Relaxed crystal structures

K3SbO4 (P2/c), relaxed in r2SCAN:
{"group": "P2/c", "cell": {"a": 6.543, "b": 7.357, "c": 5.671, "beta": 108.35}, "sites": [["Sb", "2e", 0, 0.1137, 0.25], ["K", "2e", 0, 0.6096, 0.25], ["K", "2f", 0.5, 0.8942, 0.25], ["K", "2f", 0.5, 0.3827, 0.25], ["O", "4g", 0.1678, 0.0877, -0.0072], ["O", "4g", 0.2086, 0.2958, 0.4295]]}

KAg2SbO4 (P4122), relaxed in r2SCAN:
{"group": "P4_122", "cell": {"a": 7.254, "c": 9.017}, "sites": [["Ag", "4a", 0, 0.1625, 0], ["Ag", "4a", 0, 0.7387, 0], ["K", "4b", 0.5, 0.7977, 0], ["Sb", "4b", 0.5, 0.2846, 0], ["O", "8d", 0.0995, 0.3011, 0.7234], ["O", "8d", 0.3051, 0.4849, 0.9724]]}

NaAg2SbO4 (P4122), relaxed in r2SCAN:
{"group": "P4_122", "cell": {"a": 7.076, "c": 8.662}, "sites": [["Ag", "4a", 0, 0.1804, 0], ["Ag", "4a", 0, 0.751, 0], ["Na", "4b", 0.5, 0.7864, 0], ["Sb", "4b", 0.5, 0.2745, 0], ["O", "8d", 0.0755, 0.3075, 0.7352], ["O", "8d", 0.3018, 0.4834, 0.9822]]}

Na4Sb2O5 (Cm), relaxed in PBEsol:
{"group": "Cm", "cell": {"a": 6.007, "b": 9.998, "c": 5.926, "beta": 112.99}, "sites": [["Sb", "4b", 0.048, 0.1634, 0], ["Na", "2a", 0.5293, 0, 0.0376], ["Na", "2a", 0.0591, 0, 0.5045], ["Na", "4b", 0.0225, 0.3249, 0.4979], ["O", "2a", 0.2637, 0, 0.2469], ["O", "4b", 0.2289, 0.3027, 0.232], ["O", "4b", 0.255, 0.1684, 0.7968]]}

Na4Sb2O5 (P1), relaxed in r2SCAN:
{"group": "P1", "cell": {"a": 6.002, "b": 5.647, "c": 6.566, "alpha": 109.6, "beta": 98.65, "gamma": 116.74}, "sites": [["Sb", "1a", 0.885, 0.211, 0], ["Sb", "1a", -0.2083, 0.4449, 0.5236], ["Na", "1a", 0.59, 0.5842, 0.0978], ["Na", "1a", 0.1589, 0.1442, 0.5591], ["Na", "1a", 0.2905, -0.0709, 0.036], ["Na", "1a", 0.4124, 0.7636, 0.4816], ["O", "1a", 0.4401, 0.3525, 0.3725], ["O", "1a", 0.9604, 0.5636, 0.29], ["O", "1a", 0.7266, 1.0526, 0.3739], ["O", "1a", 0.1611, 0.4483, 0.9111], ["O", "1a", 0.5613, 0.1671, 0.8292]]}

Na4Sb2O5 (P-1), relaxed in r2SCAN:
{"group": "P-1", "cell": {"a": 5.338, "b": 8.468, "c": 8.64, "alpha": 101.79, "beta": 107.36, "gamma": 108.23}, "sites": [["Na", "2i", 0.0742, 0.005, 0.1837], ["Na", "2i", 0.0843, 0.6987, 0.5405], ["Na", "2i", 0.1069, 0.3801, 0.8635], ["Na", "2i", 0.3813, 0.7957, 0.9518], ["Sb", "2i", 0.3634, 0.4328, 0.2647], ["Sb", "2i", 0.3954, 0.1251, 0.6225], ["O", "2i", 0.1457, 0.2301, 0.0589], ["O", "2i", 0.2396, 0.8718, 0.3842], ["O", "2i", 0.2568, 0.5501, 0.7088], ["O", "2i", 0.3509, 0.9865, 0.7708], ["O", "2i", 0.3657, 0.6236, 0.1583]]}

Ag3SbO4 (P2/c), relaxed in r2SCAN:
{"group": "P2/c", "cell": {"a": 5.853, "b": 7.177, "c": 5.405, "beta": 101.92}, "sites": [["Sb", "2e", 0, 0.1099, 0.25], ["Ag", "2e", 0, 0.5953, 0.25], ["Ag", "2f", 0.5, 0.7838, 0.25], ["Ag", "2f", 0.5, 0.3661, 0.25], ["O", "4g", 0.1874, 0.0858, -0.0242], ["O", "4g", 0.2064, 0.3085, 0.4227]]}

Na3SbO4 (P2/c), relaxed in PBEsol:
{"group": "P2/c", "cell": {"a": 5.803, "b": 6.594, "c": 5.452, "beta": 109.54}, "sites": [["Sb", "2e", 0, 0.1312, 0.25], ["Na", "2e", 0, 0.6149, 0.25], ["Na", "2f", 0.5, 0.8748, 0.25], ["Na", "2f", 0.5, 0.3956, 0.25], ["O", "4g", 0.1969, 0.0971, -0.0004], ["O", "4g", 0.2282, 0.3331, 0.4585]]}

Na2AgSbO4 (P2/c), relaxed in PBEsol:
{"group": "P2/c", "cell": {"a": 5.753, "b": 6.903, "c": 5.362, "beta": 102.35}, "sites": [["Sb", "2e", 0, 0.1231, 0.25], ["Na", "2e", 0, 0.6084, 0.25], ["Na", "2f", 0.5, 0.8567, 0.25], ["Ag", "2f", 0.5, 0.3686, 0.25], ["O", "4g", 0.1934, 0.0889, -0.0251], ["O", "4g", 0.2143, 0.3243, 0.4333]]}

KNa2SbO4 (P2/c), relaxed in PBEsol:
{"group": "P2/c", "cell": {"a": 6.213, "b": 6.784, "c": 5.511, "beta": 112.62}, "sites": [["Sb", "2e", 0, 0.1253, 0.25], ["Na", "2e", 0, 0.6144, 0.25], ["Na", "2f", 0.5, 0.8809, 0.25], ["K", "2f", 0.5, 0.3907, 0.25], ["O", "4g", 0.1897, 0.0933, 0.0121], ["O", "4g", 0.2124, 0.3225, 0.474]]}

K2NaSbO4 (P2/c), relaxed in r2SCAN:
{"group": "P2/c", "cell": {"a": 6.347, "b": 7.275, "c": 5.625, "beta": 114.29}, "sites": [["Sb", "2e", 0, 0.114, 0.25], ["K", "2e", 0, 0.6107, 0.25], ["Na", "2f", 0.5, 0.8909, 0.25], ["K", "2f", 0.5, 0.379, 0.25], ["O", "4g", 0.1849, 0.0845, 0.0184], ["O", "4g", 0.223, 0.2971, 0.4611]]}

K3Na3Sb2O8 (P2), relaxed in PBEsol:
{"group": "P2", "cell": {"a": 6.283, "b": 7.043, "c": 5.583, "beta": 113.47}, "sites": [["Sb", "1a", 0, 0.12, 0], ["Sb", "1b", 0, 0.8805, 0.5], ["K", "1a", 0, 0.6097, 0], ["Na", "1b", 0, 0.3765, 0.5], ["Na", "1c", 0.5, 0.8832, 0], ["Na", "1d", 0.5, 0.1112, 0.5], ["K", "1c", 0.5, 0.3806, 0], ["K", "1d", 0.5, 0.6061, 0.5], ["O", "2e", 0.1886, 0.091, 0.7657], ["O", "2e", 0.1873, 0.9135, 0.2668], ["O", "2e", 0.2173, 0.3072, 0.2266], ["O", "2e", 0.2211, 0.6883, 0.7086]]}

K2NaSbO4 (P2/c), relaxed in r2SCAN:
{"group": "P2/c", "cell": {"a": 6.458, "b": 6.765, "c": 5.568, "beta": 107.95}, "sites": [["Sb", "2e", 0, 0.1268, 0.25], ["Na", "2e", 0, 0.613, 0.25], ["K", "2f", 0.5, 0.8852, 0.25], ["K", "2f", 0.5, 0.3992, 0.25], ["O", "4g", 0.1702, 0.098, -0.0091], ["O", "4g", 0.2002, 0.3245, 0.4464]]}
